Relaxed surfaces of Rh3GaBi2 (P-62m)

Miller indices refer to the conventional cell with roughly a = 5.6 Å, c = 4.5 Å. A slab's termination, or an adsorbate's site, needn't be the most stable one. Unless it was free, the lattice is the bulk crystal's, which may come from another functional.

A (0001) slab (16 Bi, 8 Ga and 24 Rh atoms), relaxed in r2SCAN:
48
Lattice="5.6061 0 0 0 9.71 0 0 0 32.2296" pbc="T T F"
Bi 0.035 6.281 7.354
Bi 2.838 8.284 7.354
Ga 5.599 0.262 9.351
Ga 2.796 4.593 9.351
Rh 1.756 6.878 9.401
Rh 4.559 7.687 9.401
Rh 2.546 0.066 9.509
Rh 5.349 4.789 9.509
Rh 4.11 2.347 9.608
Rh 1.307 2.508 9.608
Bi 0.07 6.48 11.578
Bi 2.873 8.085 11.578
Bi 2.737 1.632 11.751
Bi 5.54 3.223 11.751
Rh 4.384 2.124 13.936
Rh 1.581 2.731 13.936
Ga 2.793 4.918 13.883
Rh 5.303 4.879 13.883
Rh 1.501 7.074 13.859
Rh 4.304 7.491 13.859
Ga 5.596 9.647 13.883
Rh 2.5 9.686 13.883
Bi 2.798 1.617 16.123
Bi 5.601 3.238 16.123
Bi 5.601 6.472 16.107
Bi 2.798 8.093 16.107
Rh 2.5 0.024 18.347
Ga 5.596 0.063 18.346
Ga 2.793 4.792 18.346
Rh 5.303 4.831 18.347
Rh 1.581 6.979 18.294
Rh 4.384 7.586 18.294
Rh 4.304 2.219 18.37
Rh 1.501 2.636 18.37
Bi 5.54 6.487 20.478
Bi 2.737 8.078 20.478
Bi 2.873 1.625 20.652
Bi 0.07 3.23 20.652
Rh 1.307 7.202 22.621
Rh 4.11 7.363 22.621
Rh 5.349 4.921 22.721
Rh 2.546 9.644 22.721
Rh 4.559 2.023 22.829
Rh 1.756 2.832 22.829
Ga 2.796 5.117 22.878
Ga 5.599 9.448 22.878
Bi 2.838 1.426 24.875
Bi 0.035 3.429 24.875

A (0001) slab (8 Bi, 4 Ga and 12 Rh atoms), relaxed in r2SCAN with the first 12 atoms held:
24
Lattice="5.6061 0 0 -2.803 4.855 0 0 0 30.0084" pbc="T T F"
Ga 0 0 11.672
Rh 2.501 0 11.672
Rh -1.251 2.166 11.672
Rh 1.552 2.689 11.672
Bi 2.803 1.618 13.894
Bi 0 3.237 13.894
Ga 0 0 16.115
Rh 2.501 0 16.115
Rh -1.251 2.166 16.115
Rh 1.552 2.689 16.115
Bi 2.803 1.618 18.336
Bi 0 3.237 18.336
Ga 0 0 7.195
Rh 2.575 0 7.36
Rh -1.287 2.23 7.36
Rh 1.516 2.625 7.36
Bi 2.803 1.618 9.453
Bi 0 3.237 9.453
Rh 2.51 0 20.53
Rh -1.255 2.174 20.53
Rh 1.548 2.681 20.53
Ga 0 0 20.566
Bi 2.803 1.618 22.76
Bi 0 3.237 22.76

A (11-21) slab (20 Bi, 10 Ga and 30 Rh atoms), relaxed in r2SCAN with the first 16 atoms held:
60
Lattice="7.1528 0 0 -1.1243 14.2614 0 0 0 26.3129" pbc="T T F"
Rh 1.217 5.487 11.716
Rh 0.655 12.617 11.716
Ga 4.956 2.031 11.971
Ga 4.394 9.161 11.971
Bi 1.38 3.132 13.156
Bi 3.576 5.509 13.156
Bi 0.817 10.263 13.156
Bi 3.014 12.64 13.156
Rh 2.522 0.618 13.284
Rh 6.173 4.568 13.284
Rh 1.96 7.749 13.284
Rh 5.611 11.698 13.284
Rh 3.976 2.936 14.086
Rh 3.414 10.067 14.086
Ga 0 6.611 14.342
Ga -0.562 13.742 14.342
Ga 6.975 0.115 7.689
Bi 3.61 0.875 8.166
Bi 5.613 10.526 8.221
Bi 5.771 3.381 8.255
Bi 3.166 8.03 8.271
Rh 1.118 2.129 8.516
Rh 4.006 12.853 8.515
Rh 4.008 5.483 8.811
Rh 1.006 9.787 8.793
Ga 2.027 4.336 9.626
Rh 5.478 8.181 9.652
Ga 1.865 11.871 9.656
Rh 5.963 1.064 9.751
Bi 5.779 5.666 10.723
Bi 0.85 8.032 10.713
Bi 1.409 0.908 10.792
Bi 5.244 12.755 10.785
Rh -0.126 3.258 10.861
Rh -0.748 10.344 10.934
Rh 2.774 14.111 10.851
Rh 3.361 7.108 10.957
Bi 3.478 7.706 15.505
Bi 5.784 10.208 15.542
Bi 4.017 0.577 15.646
Rh 1.785 1.99 15.6
Bi 6.306 3.062 15.601
Rh 4.774 5.241 15.649
Rh 4.306 12.416 15.62
Rh 1.164 8.993 15.725
Rh 6.613 0.528 16.335
Rh 6.011 7.646 16.363
Ga 2.093 11.183 16.366
Ga 2.741 4.205 16.505
Rh -0.084 12.598 16.709
Rh 1.125 6.195 16.795
Rh 0.744 3.44 17.647
Rh 2.47 13.195 17.636
Rh 3.735 6.669 17.901
Rh -0.42 10.039 17.963
Bi 1.552 0.739 18.094
Bi 6.091 5.355 18.152
Bi 1.545 8.265 18.446
Bi 4.948 12.197 18.354
Ga 5.015 8.556 18.612

A (20-21) slab (10 Bi, 5 Ga and 15 Rh atoms), relaxed in r2SCAN:
30
Lattice="5.6061 0 0 2.803 10.1248 0 0 0 23.6909" pbc="T T F"
Bi 5.513 0.725 7.06
Bi 2.788 5.353 7.583
Rh 2.508 8.119 7.654
Rh 4.012 2.809 7.873
Ga 5.763 7.832 7.903
Rh 1.49 2.723 7.967
Bi 5.582 4.436 9.257
Rh 4.33 6.788 9.533
Rh 5.409 1.512 9.741
Ga 2.834 1.562 9.732
Rh 7.182 6.561 9.901
Bi 2.88 9.026 10.052
Rh 1.618 0.532 11.627
Bi 5.674 8.162 11.56
Ga 2.82 5.47 11.846
Rh 5.349 5.469 11.846
Rh 4.42 0.281 12.064
Bi 5.674 2.777 12.131
Bi 2.88 1.912 13.639
Rh 1.576 4.376 13.789
Ga 2.833 9.376 13.96
Rh 5.408 9.426 13.95
Rh 4.33 4.149 14.159
Bi 5.583 6.502 14.432
Rh 7.097 8.213 15.723
Ga 5.763 3.105 15.788
Rh 4.013 8.128 15.818
Rh 2.508 2.817 16.037
Bi 2.79 5.583 16.107
Bi 2.713 0.086 16.631

A (10-13) slab (16 Bi, 8 Ga and 24 Rh atoms), relaxed in r2SCAN with the first 18 atoms held:
48
Lattice="5.6061 0 0 2.803 15.2274 0 0 0 26.6591" pbc="T T F"
Bi 2.803 0.396 11.479
Ga 2.803 7.236 11.715
Rh 5.304 7.236 11.715
Bi 2.803 14.076 11.951
Rh 1.552 5.164 12.347
Rh 4.356 4.664 12.5
Bi 2.803 10.98 12.896
Rh 2.501 2.592 13.132
Ga 5.606 2.592 13.132
Bi 5.606 9.432 13.368
Rh 4.356 0.52 13.764
Rh 1.552 0.02 13.916
Bi 5.606 6.336 14.312
Rh 2.501 13.176 14.548
Ga 5.606 13.176 14.548
Bi 2.803 4.788 14.784
Rh 4.356 11.104 15.18
Rh 7.159 10.604 15.332
Bi 5.591 14.662 7.267
Bi 2.788 12.805 7.687
Bi 2.779 9.682 8.636
Rh 4.545 3.08 8.651
Ga 5.662 1.031 9.094
Rh 2.491 1.327 9.06
Bi 5.597 8.195 9.108
Rh 7.054 14.279 9.549
Rh 4.286 13.946 9.637
Bi 5.626 5.092 10.026
Rh 2.53 11.837 10.292
Ga 5.61 11.835 10.255
Bi 2.763 3.569 10.518
Rh 4.341 9.781 10.949
Rh 7.162 9.301 11.1
Bi 2.762 1.738 15.68
Rh 5.23 8.488 15.846
Bi 5.581 0.13 16.13
Ga 2.743 8.36 16.064
Rh 1.391 6.293 16.533
Rh 4.228 6.03 16.615
Rh 5.961 12.797 17.001
Rh 2.584 3.9 17.258
Bi 3.028 12.087 17.314
Ga 5.595 4.012 17.403
Bi 5.845 10.18 17.722
Rh 4.267 1.794 17.828
Rh 1.317 1.566 17.911
Ga 5.617 14.899 18.333
Rh 8.047 14.404 18.456
